Relaxed structures: Fm-3m Cu(100) on P-421m BaS3(100)

14 cells of Cu(100) on 3 of BaS3(100), with [012] along [01-1]; the film is strained by +0.7% and −4.4% in the plane and +2.5% along its normal. The learned potential PET-MAD placed the film on the substrate, for up to three pairs of terminations. DFT then relaxed up to 6 Å on each side of the interface, with the rest of the substrate held and the rest of the film rigid, and the same atoms of each slab alone.

The interface (Ba18Cu98S54), relaxed in r2SCAN+rVV10:
170
Lattice="4.1638 6.8689 0 -8.3276 6.8689 0 0 0 46.08" pbc="T T F"
S -6.192 8.303 6.876
S -2.028 8.303 6.876
S 2.135 8.303 6.876
S -5.072 7.006 8.012
S -0.909 7.006 8.012
S 3.255 7.006 8.012
Ba -0.02 3.363 8.347
Ba -4.184 10.231 8.347
Ba -0.02 10.231 8.347
S -6.19 5.71 9.262
S -2.027 5.71 9.262
S 2.137 5.71 9.262
S -2.176 2.168 10.418
S -6.34 9.037 10.418
S -2.176 9.037 10.418
S -3.308 3.409 11.645
S 0.856 3.409 11.645
Ba -4.191 6.821 11.577
Ba -0.027 6.821 11.577
S -3.308 10.277 11.645
Ba -4.191 13.69 11.577
S -2.177 4.665 12.837
S 1.986 4.665 12.837
S -2.177 11.534 12.837
S -6.15 8.1 13.81
S -1.986 8.1 13.81
S 2.177 8.1 13.81
Ba -4.164 3.434 15.041
Ba 0 3.434 15.041
S -5.028 6.869 15.041
S -0.864 6.869 15.041
S 3.3 6.869 15.041
Ba -4.164 10.303 15.041
S -6.15 5.638 16.272
S -1.986 5.638 16.272
S 2.177 5.638 16.272
S -2.177 2.204 17.245
S -6.341 9.072 17.245
S -2.177 9.072 17.245
Ba 0 0 18.476
S -3.3 3.434 18.476
S 0.864 3.434 18.476
Ba -4.164 6.869 18.476
Ba 0 6.869 18.476
S -3.3 10.303 18.476
S -2.177 4.665 19.706
S 1.986 4.665 19.706
S -2.177 11.534 19.706
S -6.15 8.1 20.679
S -1.986 8.1 20.679
S 2.177 8.1 20.679
Ba -0.013 3.455 21.801
S 3.346 6.832 21.829
S -0.964 6.776 21.912
S -4.981 6.876 21.873
Ba -4.049 10.257 21.887
Ba -0.01 10.201 22.033
S 2.275 5.51 23.037
S -2.153 5.566 23.135
S -6.109 5.668 23.145
S -2.079 9.219 24.147
S 1.638 8.946 24.634
S 1.306 3.088 24.789
Ba 0.052 0.238 24.977
S -3.589 10.399 24.969
Ba 0.09 6.317 25.132
Ba -4.376 7.5 25.055
S 0.022 3.343 26.538
S 0.953 8.887 26.728
S -5.369 4.989 26.888
S 2.654 5.619 26.999
S -2.216 6.817 27.028
Cu 1.014 4.648 28.28
Cu 1.635 7.217 28.312
Cu -0.124 10.28 28.269
Cu 0.503 2.168 28.368
Cu -1.873 2.835 28.366
Cu -1.343 5.278 28.437
Cu -3.764 5.832 28.388
Cu -6.151 6.388 28.405
Cu -0.714 7.829 28.371
Cu -3.132 8.341 28.427
Cu -2.509 10.722 28.358
Cu -4.864 11.018 28.441
Cu 4.001 6.683 28.475
Cu -5.481 8.694 28.523
Cu -1.055 1.349 30.227
Cu -0.436 3.796 30.173
Cu -2.818 4.289 30.21
Cu -5.176 4.809 30.23
Cu 2.501 5.735 30.243
Cu 0.165 6.255 30.178
Cu -7.016 7.706 30.24
Cu 0.744 8.717 30.163
Cu -1.596 9.249 30.219
Cu -3.972 9.704 30.233
Cu 1.929 3.303 30.266
Cu -2.232 6.769 30.254
Cu -4.606 7.242 30.284
Cu -3.409 12.125 30.27
Cu -0.734 7.729 32.048
Cu 0.441 2.334 32.066
Cu -1.929 2.822 32.056
Cu 1.034 4.784 32.064
Cu -1.324 5.275 32.055
Cu -3.704 5.76 32.066
Cu -6.095 6.258 32.079
Cu 4.004 6.744 32.07
Cu 1.634 7.248 32.051
Cu -3.109 8.235 32.075
Cu -5.5 8.713 32.079
Cu -0.132 10.178 32.066
Cu -2.507 10.675 32.078
Cu -4.903 11.158 32.075
Cu -1.036 1.351 33.896
Cu 1.939 3.314 33.896
Cu -0.441 3.804 33.896
Cu -2.82 4.295 33.896
Cu -5.199 4.786 33.896
Cu 2.534 5.767 33.896
Cu 0.154 6.258 33.896
Cu -2.225 6.748 33.896
Cu -4.605 7.239 33.896
Cu -6.984 7.73 33.896
Cu 0.749 8.711 33.896
Cu -1.63 9.201 33.896
Cu -4.01 9.692 33.896
Cu -3.415 12.145 33.896
Cu 0.452 2.333 35.697
Cu -1.927 2.824 35.697
Cu 1.047 4.787 35.697
Cu -1.332 5.277 35.697
Cu -3.711 5.768 35.697
Cu -6.091 6.258 35.697
Cu 4.021 6.749 35.697
Cu 1.642 7.24 35.697
Cu -0.737 7.73 35.697
Cu -3.116 8.221 35.697
Cu -5.496 8.711 35.697
Cu -0.142 10.183 35.697
Cu -2.522 10.674 35.697
Cu -4.901 11.165 35.697
Cu -1.037 1.35 37.514
Cu 1.937 3.312 37.514
Cu -0.442 3.803 37.514
Cu -2.821 4.293 37.514
Cu -5.201 4.784 37.514
Cu 2.532 5.765 37.514
Cu 0.153 6.256 37.514
Cu -2.227 6.747 37.514
Cu -4.606 7.237 37.514
Cu -6.985 7.728 37.514
Cu 0.748 8.709 37.514
Cu -1.632 9.2 37.514
Cu -4.011 9.69 37.514
Cu -3.416 12.143 37.514
Cu 0.452 2.33 39.28
Cu -1.928 2.821 39.28
Cu 1.047 4.784 39.28
Cu -1.333 5.274 39.28
Cu -3.712 5.765 39.28
Cu -6.091 6.255 39.28
Cu 4.021 6.746 39.28
Cu 1.641 7.237 39.28
Cu -0.738 7.727 39.28
Cu -3.117 8.218 39.28
Cu -5.497 8.709 39.28
Cu -0.143 10.181 39.28
Cu -2.522 10.671 39.28
Cu -4.902 11.162 39.28

The strained slab of Fm-3m Cu(100) alone (Cu98), relaxed in r2SCAN+rVV10:
98
Lattice="4.1638 6.8689 0 -8.3276 6.8689 0 0 0 24" pbc="T T F"
Cu 0.452 2.329 6.563
Cu -1.926 2.825 6.563
Cu 1.046 4.785 6.563
Cu -1.333 5.28 6.563
Cu -3.713 5.769 6.563
Cu -6.092 6.257 6.563
Cu 4.02 6.745 6.563
Cu 1.641 7.239 6.563
Cu -0.737 7.733 6.562
Cu -3.117 8.221 6.563
Cu -5.496 8.709 6.563
Cu -0.142 10.185 6.563
Cu -2.522 10.673 6.563
Cu -4.902 11.162 6.563
Cu -1.036 1.351 8.344
Cu 1.938 3.313 8.345
Cu -0.44 3.806 8.343
Cu -2.82 4.297 8.344
Cu -5.2 4.786 8.345
Cu 2.533 5.766 8.345
Cu 0.154 6.259 8.344
Cu -2.225 6.75 8.345
Cu -4.605 7.239 8.345
Cu -6.984 7.729 8.345
Cu 0.75 8.712 8.344
Cu -1.63 9.202 8.345
Cu -4.01 9.692 8.345
Cu -3.415 12.144 8.345
Cu 0.451 2.334 10.18
Cu -1.927 2.825 10.179
Cu 1.047 4.787 10.179
Cu -1.333 5.278 10.18
Cu -3.712 5.768 10.18
Cu -6.092 6.258 10.18
Cu 4.02 6.749 10.18
Cu 1.641 7.24 10.18
Cu -0.738 7.731 10.18
Cu -3.117 8.22 10.18
Cu -5.497 8.711 10.18
Cu -0.142 10.184 10.18
Cu -2.522 10.673 10.18
Cu -4.902 11.164 10.18
Cu -1.035 1.352 12.002
Cu 1.939 3.315 12.002
Cu -0.44 3.805 12.002
Cu -2.82 4.296 12.002
Cu -5.199 4.787 12.002
Cu 2.534 5.768 12.002
Cu 0.155 6.258 12.002
Cu -2.225 6.749 12.002
Cu -4.604 7.24 12.002
Cu -6.983 7.73 12.002
Cu 0.749 8.712 12.002
Cu -1.63 9.202 12.002
Cu -4.009 9.693 12.002
Cu -3.414 12.146 12.002
Cu 0.453 2.334 13.803
Cu -1.927 2.825 13.803
Cu 1.048 4.787 13.803
Cu -1.332 5.278 13.803
Cu -3.711 5.769 13.803
Cu -6.09 6.259 13.803
Cu 4.022 6.75 13.803
Cu 1.642 7.24 13.803
Cu -0.737 7.731 13.803
Cu -3.116 8.222 13.803
Cu -5.495 8.712 13.803
Cu -0.142 10.184 13.803
Cu -2.521 10.675 13.803
Cu -4.901 11.165 13.803
Cu -1.037 1.35 15.621
Cu 1.938 3.313 15.621
Cu -0.442 3.804 15.621
Cu -2.821 4.294 15.621
Cu -5.2 4.785 15.621
Cu 2.532 5.766 15.621
Cu 0.153 6.257 15.621
Cu -2.226 6.747 15.621
Cu -4.605 7.238 15.621
Cu -6.985 7.729 15.621
Cu 0.748 8.71 15.621
Cu -1.631 9.2 15.621
Cu -4.011 9.691 15.621
Cu -3.416 12.144 15.621
Cu 0.452 2.331 17.387
Cu -1.927 2.822 17.387
Cu 1.047 4.784 17.387
Cu -1.332 5.275 17.387
Cu -3.712 5.766 17.387
Cu -6.091 6.256 17.387
Cu 4.021 6.747 17.387
Cu 1.642 7.238 17.387
Cu -0.738 7.728 17.387
Cu -3.117 8.219 17.387
Cu -5.496 8.71 17.387
Cu -0.143 10.181 17.387
Cu -2.522 10.672 17.387
Cu -4.901 11.163 17.387
